Relaxed structures: amorphous SiO2/HfO2 with an oxide layer of 75% Ce and 25% Y

Each slab has the added oxide between SiO2 below and HfO2 above. Learned potentials melted, quenched and relaxed it. DFT then relaxed only its middle, for up to 12 steps.

A slab (Ce6Hf24O111Si24Y2), relaxed in r2SCAN:
167
Lattice="10.5 0 0 0 10.5 0 0 0 30" pbc="T T F"
O 3.506 0.895 5.404
O 6.03 0.002 5.532
O 8.492 1.073 5.633
O 0.724 1.404 5.555
O 3.828 8.836 5.844
Si 4.524 10.298 6.068
Si 2.151 1.126 6.287
Si 9.848 1.529 6.412
O 1.508 7.546 6.405
Si 7.138 0.727 6.477
O 4.62 3.964 6.517
O 7.426 4.479 6.461
O 1.972 4.996 6.614
O 9.909 5.659 6.695
O 9.697 3.078 6.819
Si 2.565 8.672 6.888
O 6.497 2.115 7.048
O 1.912 10.171 7.009
Si 6.124 3.7 7.12
Si 0.924 6.165 7.079
O 2.488 2.455 7.183
Si 3.104 3.962 7.184
Si 8.919 4.444 7.167
O 4.598 0.019 7.706
O 9.974 0.565 7.725
O 7.571 10.186 7.661
O 3.237 8.404 8.362
Si 8.942 10.105 8.543
O 3.309 4.565 8.649
O 0.801 6.593 8.648
O 6.092 4.233 8.663
O 8.658 4.427 8.785
O 9.435 8.549 8.778
Si 4.135 9.627 8.991
Si 0.005 7.639 9.605
Si 7.332 4.147 9.702
O 5.394 9.045 9.815
O 3.382 0.126 9.998
O 8.683 0.212 10.009
Si 3.075 4.255 10.223
O 2.82 2.66 10.342
O 1.028 8.586 10.419
O 7.215 2.796 10.616
O 9.566 6.902 10.676
O 7.445 5.345 10.767
O 1.791 5.001 10.85
Si 2.643 1.192 10.962
O 1.14 0.624 11.145
O 4.378 4.789 11.064
Si 5.753 8.758 11.365
Si 8.859 5.747 11.493
Si 8.473 10.192 11.521
O 7.329 9.045 11.583
O 9.878 4.485 11.66
O 5.334 7.239 11.675
Si 0.859 9.603 11.696
Si 7.162 2.302 12.171
Si 0.892 4.863 12.21
Si 4.675 5.887 12.235
O 9.797 9.56 12.161
O 8.115 1.012 12.39
O 4.983 9.719 12.403
O 3.272 1.224 12.454
O 5.716 1.786 12.653
O 8.252 6.154 12.946
O 1.777 9.196 12.93
O 0.684 6.224 13.024
Si 4.634 0.646 13.079
O 3.372 6.094 13.147
O 7.625 3.484 13.183
O 1.582 3.777 13.226
O 5.712 5.223 13.312
Si 7.289 5.027 13.611
Y 1.853 7.497 14.163
O 4.509 0.401 14.664
Ce 3.051 4.232 14.677
O 7.607 5.17 15.162
O 4.571 3.206 15.372
O 0.116 7.367 15.608
O 3.38 6.527 15.793
O 2.095 2.619 16.136
O 6.982 7.85 16.112
O 8.951 1.837 16.255
Ce 8.909 6.77 16.335
Ce 7.396 10.39 16.491
Ce 4.039 1.3 16.597
Y 7.408 3.52 16.577
O 6.224 1.661 16.658
Ce 0.409 1.501 16.909
Ce 5.014 7.118 16.897
O 2.144 0.085 17.213
O 9.163 4.797 17.248
O 5.467 9.738 17.233
O 9.257 9.804 17.206
O 5.809 5.144 17.293
O 0.579 3.279 18.855
O 3.92 3.39 18.94
O 7.423 3.366 18.87
O 3.918 8.581 18.913
O 7.445 0.584 18.955
O 0.345 0.673 19.026
O 4.027 0.678 19.016
O 3.917 5.925 18.984
O 7.427 8.611 18.988
O 0.494 8.652 19.024
O 0.532 5.827 19.077
O 7.539 5.893 19.124
Hf 2.199 9.809 19.224
Hf 5.692 4.606 19.298
Hf 9.253 4.613 19.28
Hf 9.207 9.744 19.319
Hf 5.679 9.79 19.34
Hf 2.215 4.545 19.401
Hf 3.98 2.002 20.546
Hf 7.456 1.952 20.483
Hf 0.485 7.233 20.546
Hf 0.451 1.988 20.563
Hf 3.925 7.237 20.556
Hf 7.464 7.238 20.573
O 5.727 3.084 20.729
O 9.213 3.079 20.669
O 2.205 3.125 20.833
O 5.664 8.335 20.776
O 9.218 8.318 20.784
O 2.23 8.353 20.782
O 2.198 0.57 20.9
O 5.725 0.577 20.984
O 9.189 0.562 20.977
O 2.249 5.798 21.007
O 5.676 5.813 20.969
O 9.265 5.814 21.006
O 0.468 1.71 22.664
O 3.963 1.708 22.668
O 7.467 1.709 22.67
O 0.469 6.959 22.661
O 3.955 6.96 22.661
O 7.459 6.959 22.657
O 0.469 4.433 22.863
O 3.966 4.432 22.861
O 7.471 4.434 22.858
O 0.463 9.684 22.856
O 3.962 9.683 22.862
O 7.464 9.683 22.853
Hf 2.212 0.301 23.149
Hf 9.215 0.301 23.148
Hf 2.217 5.55 23.149
Hf 5.716 5.549 23.142
Hf 9.22 5.547 23.145
Hf 5.714 0.3 23.152
Hf 0.463 8.214 24.246
Hf 3.96 8.211 24.246
Hf 7.462 8.213 24.241
Hf 0.469 2.961 24.252
Hf 3.968 2.963 24.252
Hf 7.469 2.966 24.252
O 2.215 1.669 24.624
O 5.717 1.67 24.625
O 9.222 1.67 24.622
O 2.213 6.921 24.623
O 5.71 6.92 24.611
O 9.213 6.922 24.612
O 2.219 4.112 24.679
O 5.72 4.113 24.672
O 9.218 4.113 24.679
O 2.209 9.363 24.676
O 5.714 9.36 24.674
O 9.21 9.363 24.673

A slab (Ce6Hf24O111Si24Y2), relaxed in r2SCAN:
167
Lattice="10.5 0 0 0 10.5 0 0 0 30" pbc="T T F"
O 4.682 3.587 5.493
O 3.889 1.062 5.577
O 7.399 4.626 5.605
O 5.248 6.187 5.57
O 4.439 8.883 5.667
O 2.062 2.992 5.93
O 0.279 1.008 6.009
Si 5.783 4.693 5.988
Si 3.622 2.554 6.216
O 9.86 3.636 6.181
O 9.553 6.292 6.339
O 8.658 9.953 6.266
Si 5.192 7.603 6.365
Si 4.602 10.347 6.374
O 6.201 0.14 6.542
Si 0.587 2.57 6.502
Si 8.778 4.847 6.505
O 6.732 8.081 6.642
O 0.325 8.695 6.776
Si 10.162 10.208 6.807
Si 7.301 9.563 7.044
Si 10.303 7.266 7.43
O 5.727 4.439 7.581
O 4.367 7.405 7.735
O 3.867 2.398 7.836
O 4.069 10.345 7.919
O 1.017 6.368 8.046
O 0.714 2.523 8.117
O 8.222 4.952 8.052
O 10.142 0.188 8.361
O 7.586 9.566 8.647
Si 6.739 4.906 8.738
O 9.318 7.638 8.675
Si 4.22 1.172 8.861
Si 10.347 1.604 9.128
Si 4.479 6.776 9.209
O 8.977 2.37 9.376
O 3.222 5.773 9.397
O 5.986 6.197 9.379
Si 1.597 5.949 9.523
O 5.651 1.277 9.566
Si 8.531 8.671 9.647
O 3.096 1.102 10.004
O 6.965 3.927 9.998
O 1.089 4.606 10.267
O 4.203 7.955 10.32
O 1.078 7.179 10.423
O 0.621 1.469 10.576
Si 8.169 3.04 10.611
O 9.735 9.243 10.572
O 7.536 8.153 10.828
O 1.709 9.554 10.901
Si 1.97 0.606 11
Si 5.99 1.281 11.171
Si 0.535 8.47 11.195
O 7.516 1.788 11.393
O 9.117 3.775 11.682
O 6.073 10.223 11.656
O 4.985 2.225 11.942
Si 4.066 7.984 11.933
Ce 0.933 3.537 12.133
Si 6.754 8.824 12.082
O 5.598 7.665 12.422
O 2.253 1.071 12.54
O 3.149 6.803 12.505
O 3.71 9.413 12.583
O 0.33 8.076 12.715
O 2.884 4.256 13.145
O 6.47 4.763 13.274
Si 3.151 0.079 13.581
O 7.348 8.947 13.565
Y 4.913 3.221 13.799
Si 2.964 5.778 13.76
O 0.073 3.357 13.857
Y 8.395 3.77 13.903
O 8.848 6.148 13.963
O 4.348 0.956 14.246
O 6.932 2.109 14.31
Ce 6.67 6.496 14.371
Hf 10.38 7.278 14.464
O 1.638 6.158 14.591
O 4.267 5.728 14.737
O 2.213 9.893 14.68
Ce 6.457 0.21 15.011
O 9.603 8.934 15.097
O 7.544 4.754 15.717
O 4.979 9.055 15.75
O 7.36 9.011 16.548
O 5.07 3.796 16.583
O 6.129 6.792 16.621
O 10.369 7.089 16.724
Ce 2.691 9.613 16.771
Si 5.897 8.39 16.932
O 3.339 1.084 17.026
O 6.512 1.123 17.023
Hf 9.358 8.902 17.033
Ce 3.416 5.471 17.107
O 0.313 10.289 17.128
O 3.013 7.391 17.17
Hf 6.736 4.789 17.482
Hf 4.615 2.243 17.934
O 1.446 4.993 18.278
O 5.324 8.906 18.326
O 8.608 5.004 18.511
O 5.205 5.656 18.59
Hf 10.331 6.194 18.559
O 6.683 3.16 18.737
O 8.645 10.204 18.686
O 3.419 3.532 18.762
Hf 7.228 1.177 18.948
O 9.011 7.745 18.851
O 2.025 9.758 18.878
Ce 0.322 0.79 19.09
O 5.259 0.944 19.374
O 8.896 2.141 19.726
O 0.934 7.184 19.868
O 1.337 2.292 19.985
Hf 1.97 4.14 20.094
Hf 8.555 4.006 20.299
O 3.898 7.797 20.346
Hf 5.165 9.511 20.279
Hf 5.27 6.276 20.437
Hf 8.477 8.905 20.373
O 6.655 7.876 20.476
Hf 2.052 8.638 20.499
O 10.38 4.83 20.597
O 10.441 9.867 20.778
O 7.089 10.409 20.767
O 6.96 5.116 20.891
O 3.521 5.198 20.897
O 3.442 10.235 20.972
O 1.728 3.779 22.513
O 5.226 3.779 22.512
O 8.722 3.781 22.515
O 1.737 9.029 22.509
O 5.238 9.029 22.514
O 8.733 9.031 22.51
O 1.73 1.059 22.703
O 5.231 1.057 22.71
O 8.73 1.061 22.706
O 1.731 6.308 22.707
O 5.233 6.308 22.709
O 8.732 6.309 22.708
Hf 3.481 5.195 22.994
Hf 6.98 5.194 22.997
Hf 10.48 5.195 22.995
Hf 3.48 10.445 22.993
Hf 6.981 10.444 22.996
Hf 10.48 10.446 22.988
Hf 1.728 2.53 24.096
Hf 5.227 2.532 24.098
Hf 8.727 2.531 24.1
Hf 1.734 7.783 24.095
Hf 5.235 7.782 24.099
Hf 8.734 7.782 24.096
O 3.475 1.387 24.518
O 6.979 1.384 24.524
O 10.48 1.383 24.52
O 3.476 3.829 24.47
O 6.971 3.826 24.473
O 10.473 3.826 24.469
O 3.483 6.638 24.518
O 6.985 6.634 24.524
O 10.484 6.636 24.523
O 3.485 9.081 24.47
O 6.986 9.078 24.472
O 10.483 9.078 24.462

A slab (Ce6Hf24O111Si24Y2), relaxed in r2SCAN:
167
Lattice="10.5 0 0 0 10.5 0 0 0 30" pbc="T T F"
O 6.951 3.549 5.437
O 6.337 0.711 5.506
O 4.456 2.57 5.807
O 8.089 6.135 5.762
O 9.718 8.455 5.819
Si 6.037 2.273 5.948
O 7.079 8.586 5.989
O 1.895 8.942 5.971
O 0.237 0.528 6.114
O 2.039 2.406 6.444
Si 7.242 4.876 6.409
Si 8.378 7.651 6.354
Si 0.393 9.435 6.413
Si 6.135 9.835 6.428
O 3.613 6.975 6.498
O 4.548 9.423 6.478
O 5.799 5.492 6.803
Si 3.227 8.515 6.826
O 9.952 2.892 6.935
Si 0.662 1.818 7.02
Si 3.451 2.865 7.063
O 3.433 4.455 7.345
Si 4.321 5.8 7.369
O 6.229 2.314 7.546
O 8.01 4.345 7.754
O 8.595 7.397 7.942
O 6.647 10.227 7.925
O 0.296 9.447 8.026
Si 8.977 3.139 8.217
O 2.76 8.645 8.4
Si 6.831 1.205 8.546
O 3.767 2.085 8.48
O 0.946 1.65 8.63
O 8.358 1.677 8.649
O 4.397 6.359 8.865
Si 1.286 8.733 9.087
O 0.512 7.299 9.264
Si 9.343 7.332 9.382
O 9.927 3.538 9.496
O 6.575 5.624 9.841
Si 0.662 2.579 9.909
Si 3.535 2.713 9.986
O 6.303 1.179 10.075
Si 5 5.516 10.095
O 2.053 3.38 10.154
O 4.617 3.939 10.198
O 8.662 8.575 10.152
O 9.066 6.026 10.302
O 1.566 9.649 10.447
Si 7.727 5.438 10.97
O 0.39 1.552 11.125
O 3.839 1.659 11.143
O 7.755 3.933 11.459
O 4.612 6.21 11.501
Si 0.755 0.054 11.603
Ce 6.219 2.382 11.991
Ce 7.989 9.302 11.999
O 5.622 8.595 12.1
O 10.028 9.691 12.051
Y 3.957 10.196 12.124
O 7.21 6.5 12.18
Si 5.658 7.017 12.44
O 8.097 1.05 12.556
O 1.78 0.2 12.876
O 5.456 0.661 13.21
O 6.095 3.737 13.605
O 8.596 8.578 13.91
Si 8.67 1.313 14.035
O 5.251 6.783 13.962
O 3.398 9.556 14.211
O 8.758 2.887 14.391
O 10.141 0.872 14.488
O 0.811 8.808 14.517
Si 1.857 10.05 14.476
Ce 7.44 4.448 15.037
Si 9.811 8.36 14.99
O 7.63 0.483 15.062
Y 5.369 9.929 15.217
O 9.772 6.798 15.397
Si 5.182 6.586 15.565
O 1.815 0.535 15.794
O 0.882 4.045 15.947
O 4.612 5.141 15.962
O 6.75 6.601 16.053
Ce 0.145 2.248 16.21
O 4.371 7.83 16.187
O 6.473 3.114 16.341
O 9.466 9.326 16.292
Si 8.222 10.355 16.492
O 4.476 0.394 16.729
O 8.932 4.011 16.851
Hf 0.023 5.695 16.929
O 7.003 9.353 16.869
O 1.701 6.696 17.065
O 8.631 1.174 17.36
Hf 4.87 3.753 17.407
O 3.188 2.657 17.635
Hf 2.927 0.538 17.811
Hf 3.341 7.291 17.927
Hf 7.315 7.531 17.87
Hf 7.724 2.988 18.217
O 8.973 6.438 18.178
O 2.321 9.107 18.214
O 6.397 4.674 18.504
O 3.592 5.179 18.586
O 5.439 7.365 18.558
O 1.037 1.8 18.659
O 5.915 2.157 18.683
O 0.721 4.893 18.714
Hf 2.136 3.571 19.198
O 10.314 8.718 19.474
O 7.332 8.755 19.498
O 3.885 0.322 19.602
O 9.018 3.129 19.706
O 3.509 7.831 20.026
Hf 1.637 8.797 20.206
Hf 5.357 8.728 20.328
O 3.744 3.274 20.373
Ce 5.14 5.206 20.368
Ce 9.891 5.529 20.38
Hf 5.119 1.72 20.483
Hf 10.321 1.682 20.476
O 8.874 0.416 20.716
Hf 8.9 8.954 20.762
O 0.986 3.422 20.941
O 1.183 0.085 21.014
O 6.254 3.488 21.038
O 1.106 7.003 21.027
O 6.09 0.003 21.055
O 8.681 6.922 21.071
O 6.058 7.042 21.097
O 5.01 1.78 22.657
O 10.261 1.78 22.65
O 5.01 5.28 22.657
O 10.261 5.281 22.651
O 5.011 8.779 22.657
O 10.261 8.779 22.652
O 2.289 8.775 22.849
O 2.288 1.775 22.852
O 7.536 1.775 22.852
O 2.288 5.275 22.851
O 7.537 5.276 22.852
O 7.539 8.774 22.853
Hf 1.176 0.025 23.136
Hf 6.425 0.024 23.141
Hf 1.176 3.525 23.135
Hf 6.424 3.525 23.141
Hf 1.175 7.025 23.135
Hf 6.425 7.025 23.141
Hf 3.761 1.774 24.242
Hf 9.013 1.774 24.236
Hf 3.76 5.274 24.241
Hf 9.012 5.275 24.237
Hf 3.76 8.774 24.24
Hf 9.013 8.773 24.239
O 5.056 0.027 24.613
O 10.308 0.029 24.609
O 5.057 3.527 24.615
O 10.308 3.526 24.607
O 5.056 7.028 24.615
O 10.309 7.028 24.609
O 2.616 0.025 24.663
O 7.868 0.024 24.664
O 2.615 3.526 24.663
O 7.868 3.525 24.663
O 2.615 7.025 24.662
O 7.867 7.024 24.666

A slab (Ce6Hf24O111Si24Y2), relaxed in r2SCAN:
167
Lattice="10.5 0 0 0 10.5 0 0 0 29" pbc="T T F"
O 7.549 8.555 5.071
O 10.416 8.448 5.208
O 9.002 6.321 5.253
O 5.518 10.246 5.416
O 6.22 2.295 5.603
Si 8.935 7.883 5.612
O 3.552 1.296 5.713
O 8.865 1.651 5.796
O 2.268 9.375 5.824
O 0.997 1.225 5.941
O 2.024 6.709 5.865
O 0.493 4.634 6.011
Si 5.123 1.172 6.093
O 8.237 4.099 6.062
Si 1.264 8.144 6.112
Si 6.49 9.203 6.15
Si 2.34 0.419 6.347
Si 7.66 2.62 6.315
Si 9.44 5.14 6.281
Si 1.809 5.321 6.731
Si 10.136 1.412 6.766
O 3.163 4.462 7.034
O 5.609 8.139 7.006
O 8.773 8.165 7.221
O 7.305 10.165 7.198
O 9.89 0.076 7.644
O 5.156 1.197 7.731
O 0.75 8.021 7.661
O 10.246 2.674 7.795
O 9.471 5.821 7.758
O 7.465 2.416 7.919
Si 8.641 9.618 7.923
O 2.434 0.303 7.957
O 1.423 5.681 8.284
O 5.323 3.706 8.431
Si 4.047 4.688 8.426
O 4.529 6.225 8.437
Si 0.167 6.698 8.457
Si 5.025 7.752 8.482
Si 6.013 2.256 8.628
O 3.753 8.69 8.898
Si 2.715 9.899 9.267
Si 10.232 2.832 9.438
O 8.857 9.459 9.504
O 6.135 7.735 9.658
O 9.308 4.127 9.804
O 3.363 4.201 9.813
O 1.156 9.631 9.834
O 9.856 1.353 10.031
O 1.141 3.144 10.092
O 10.42 6.678 10.061
Si 10.145 10.266 10.158
O 6.197 2.353 10.267
O 3.494 0.127 10.44
O 5.846 5.168 10.701
Si 9.382 5.509 10.682
O 8.063 6.416 10.739
Si 6.485 6.681 10.869
Si 2.436 3.516 10.974
Si 6.2 3.642 11.336
O 2.885 2.163 11.75
O 10.008 9.784 11.676
Si 3.294 0.603 11.996
O 7.668 3.805 11.99
O 3.046 7.379 11.961
O 2.302 4.654 12.107
O 9.853 5.144 12.182
O 5.923 7.247 12.276
Ce 1.275 8.057 12.404
O 5.095 3.608 12.498
O 2.048 10.277 12.695
O 4.593 0.252 12.85
Ce 4.118 5.53 12.857
Si 8.674 4.438 13.126
Si 9.18 9.727 13.076
O 7.633 10.06 13.075
O 9.616 8.223 13.533
Y 5.763 9.128 13.582
O 9.901 0.343 14.021
O 9.111 3.246 14.107
O 8.105 5.568 14.135
O 1.782 8.148 14.471
O 3.723 6.065 14.804
Ce 1.412 0.008 15.034
O 4.586 8.815 15.453
Y 8.931 7.346 15.575
O 7.226 9.012 15.587
Ce 8.312 0.516 15.742
Hf 3.114 7.595 15.944
Ce 8.539 4.126 16.046
O 10.204 5.571 16.146
O 1.675 1.692 16.152
O 6.706 1.867 16.245
O 10.113 9.345 16.186
O 9.494 1.99 16.59
O 7.316 6.09 16.655
O 2.249 9.479 16.736
Ce 5.858 9.091 17.412
O 1.877 7.156 17.608
O 4.462 7.152 17.659
Hf 0.734 2.29 17.792
O 1.892 4.017 17.818
O 4.732 0.484 17.909
O 7.196 3.882 17.918
O 9.789 7.356 17.941
Hf 0.627 8.969 17.947
O 4.735 3.902 17.985
O 9.845 3.924 18.036
O 7.658 10.369 17.982
Hf 5.937 2.2 18.111
Hf 0.613 5.581 18.122
Hf 6.069 5.66 18.215
O 0.113 0.377 18.355
O 6.856 7.705 18.706
O 2.25 1.942 19.205
Hf 3.27 3.86 19.378
Hf 3.306 7.328 19.434
O 2.149 9.136 19.416
Hf 3.455 0.296 19.489
Hf 8.899 0.483 19.455
O 7.427 2.003 19.522
Hf 8.508 3.78 19.538
Hf 8.582 7.236 19.546
O 2.143 5.662 19.662
O 7.412 5.52 19.751
O 4.67 2.124 19.944
O 9.943 2.217 19.947
O 9.94 5.629 19.91
O 4.679 5.7 19.904
O 4.658 9.073 19.886
O 9.639 9.062 19.899
O 3.503 0.369 21.587
O 8.754 0.368 21.579
O 3.498 3.873 21.589
O 8.75 3.876 21.579
O 3.499 7.369 21.589
O 8.751 7.368 21.579
O 0.78 0.365 21.778
O 6.028 0.367 21.78
O 0.778 3.864 21.781
O 6.025 3.868 21.784
O 0.778 7.364 21.783
O 6.027 7.367 21.785
Hf 4.915 2.116 22.073
Hf 10.168 2.113 22.063
Hf 4.913 5.618 22.074
Hf 10.164 5.614 22.066
Hf 4.916 9.118 22.072
Hf 10.167 9.113 22.064
Hf 2.25 0.363 23.17
Hf 7.504 0.366 23.165
Hf 2.248 3.863 23.173
Hf 7.503 3.867 23.167
Hf 2.25 7.363 23.173
Hf 7.504 7.365 23.168
O 3.546 2.117 23.544
O 8.798 2.119 23.533
O 3.543 5.618 23.547
O 8.796 5.62 23.54
O 3.545 9.116 23.544
O 8.798 9.116 23.535
O 1.103 2.112 23.594
O 6.358 2.116 23.594
O 1.102 5.612 23.596
O 6.356 5.617 23.597
O 1.103 9.115 23.595
O 6.357 9.118 23.595

A slab (Ce6Hf24O111Si24Y2), relaxed in r2SCAN:
167
Lattice="10.5 0 0 0 10.5 0 0 0 30" pbc="T T F"
O 6.747 2.186 5.538
O 5.884 4.93 5.452
O 7.482 9.965 5.604
O 4.007 6.961 5.737
O 6.456 7.503 5.75
O 4.28 2.982 5.901
O 2.08 8.963 5.945
O 2.395 1.121 6.02
Si 5.82 3.424 6.108
O 1.711 3.65 6.104
O 1.597 6.34 6.074
Si 5.43 6.338 6.18
Si 7.099 0.85 6.405
Si 2.645 7.499 6.426
Si 7.484 8.54 6.416
Si 2.865 2.581 6.541
O 9.919 5.189 6.524
O 8.898 7.745 6.463
Si 1.023 4.974 6.715
Si 1.762 10.338 6.775
O 0.201 0.15 7.104
O 5.765 0.5 7.304
O 8.332 1.097 7.425
Si 9.241 6.435 7.353
O 6.34 3.605 7.649
O 5.428 6.012 7.795
O 7.943 5.783 8.044
O 2.886 7.628 8.031
O 7.07 8.876 7.964
O 3.097 2.569 8.141
Si 9.657 0.679 8.235
O 2.472 10.2 8.219
O 1.308 4.886 8.317
Si 6.574 5.019 8.432
O 10.321 6.966 8.474
Si 6.027 9.979 8.555
O 10.076 2.051 9.029
Si 3.154 8.936 8.953
O 4.735 9.194 9.083
O 9.406 9.984 9.283
Si 0.581 5.86 9.401
O 6.693 0.294 9.741
Si 3.219 2.529 9.744
O 6.644 4.78 10.006
O 9.982 5.041 10.259
O 3.866 1.172 10.404
O 1.741 2.724 10.352
O 4.056 3.761 10.393
O 2.466 8.855 10.403
Si 0.302 2.078 10.514
O 1.5 6.529 10.528
Si 9.718 9.968 10.871
O 7.384 2.421 11.04
O 0.384 0.575 11.117
Si 7.065 0.836 11.195
Si 1.427 7.976 11.274
O 10.376 8.555 11.262
Si 6.984 3.961 11.354
O 10.063 2.909 11.682
O 8.372 10.458 11.667
Si 9.779 4.505 11.761
Si 4.194 0.982 12.021
Si 4.185 3.908 12.035
O 5.809 0.683 12.193
O 8.213 4.645 12.164
O 5.764 4.106 12.373
O 3.356 5.098 12.638
O 3.827 2.442 12.679
O 1.815 7.868 12.821
O 3.411 10.357 12.803
O 0.07 5.132 13.005
Y 1.989 5.866 13.948
Y 2.214 9.626 14.329
O 1.563 3.776 14.815
Ce 9.78 3.981 14.983
O 1.66 1.095 15.192
O 2.123 7.673 15.351
O 9.155 2.16 15.5
O 10.052 9.426 15.531
O 10.089 5.874 15.652
Si 2.029 2.562 15.763
O 3.825 5.469 15.78
O 3.96 9.488 15.921
O 3.519 2.676 16.428
Ce 10.225 0.602 16.694
Ce 3.84 7.397 16.678
Ce 0.209 7.673 16.746
Ce 5.029 0.679 16.903
O 0.916 2.648 17.003
O 6.562 9.873 17.12
O 6.129 2.68 17.171
Hf 4.835 4.307 17.181
O 6 5.979 17.266
O 1.286 9.57 17.325
O 1.815 6.396 17.391
O 8.463 0.864 18.697
O 3.365 4.553 18.719
O 8.403 7.838 18.708
O 3.264 0.722 18.787
O 8.31 4.374 18.821
O 3.183 7.934 18.93
O 0.583 0.815 19.009
O 5.845 7.94 19.033
O 5.873 0.869 19.073
Ce 1.89 2.667 19.076
O 5.827 4.284 19.11
O 0.642 4.52 19.118
Hf 7.062 6.155 19.077
O 0.598 7.841 19.132
Hf 7.152 9.583 19.117
Hf 7.144 2.631 19.175
Hf 1.887 9.619 19.317
Hf 1.879 6.157 19.394
Hf 9.709 0.874 20.503
Hf 9.666 4.394 20.494
Hf 9.654 7.845 20.541
Hf 4.505 0.853 20.558
Hf 4.51 4.409 20.603
O 8.56 6.129 20.648
Hf 4.537 7.917 20.558
O 8.59 9.621 20.63
O 8.587 2.605 20.654
O 3.408 2.651 20.662
O 3.364 6.129 20.792
O 3.358 9.642 20.801
O 0.59 2.614 20.949
O 5.898 6.129 20.901
O 5.907 9.634 20.949
O 5.933 2.605 20.966
O 0.581 6.166 21.035
O 0.625 9.655 20.973
O 4.739 0.889 22.645
O 9.988 0.891 22.643
O 4.735 4.378 22.647
O 4.737 7.879 22.641
O 9.986 7.878 22.643
O 9.984 4.379 22.653
O 2.012 0.882 22.834
O 7.263 0.885 22.841
O 2.009 4.378 22.847
O 2.008 7.875 22.831
O 7.26 7.883 22.838
O 7.26 4.382 22.85
Hf 0.893 2.629 23.133
Hf 6.144 2.633 23.135
Hf 0.892 6.126 23.132
Hf 6.144 6.131 23.13
Hf 0.897 9.629 23.12
Hf 6.147 9.633 23.128
Hf 3.478 0.878 24.224
Hf 8.732 0.883 24.228
Hf 3.48 4.377 24.23
Hf 8.728 4.381 24.236
Hf 3.477 7.876 24.22
Hf 8.729 7.882 24.225
O 4.768 2.631 24.604
O 10.02 2.628 24.607
O 4.768 6.13 24.596
O 10.019 6.133 24.604
O 2.33 9.627 24.645
O 4.768 9.63 24.592
O 10.02 9.633 24.587
O 2.329 2.624 24.659
O 7.581 2.631 24.664
O 2.33 6.132 24.656
O 7.579 6.137 24.658
O 7.581 9.632 24.656
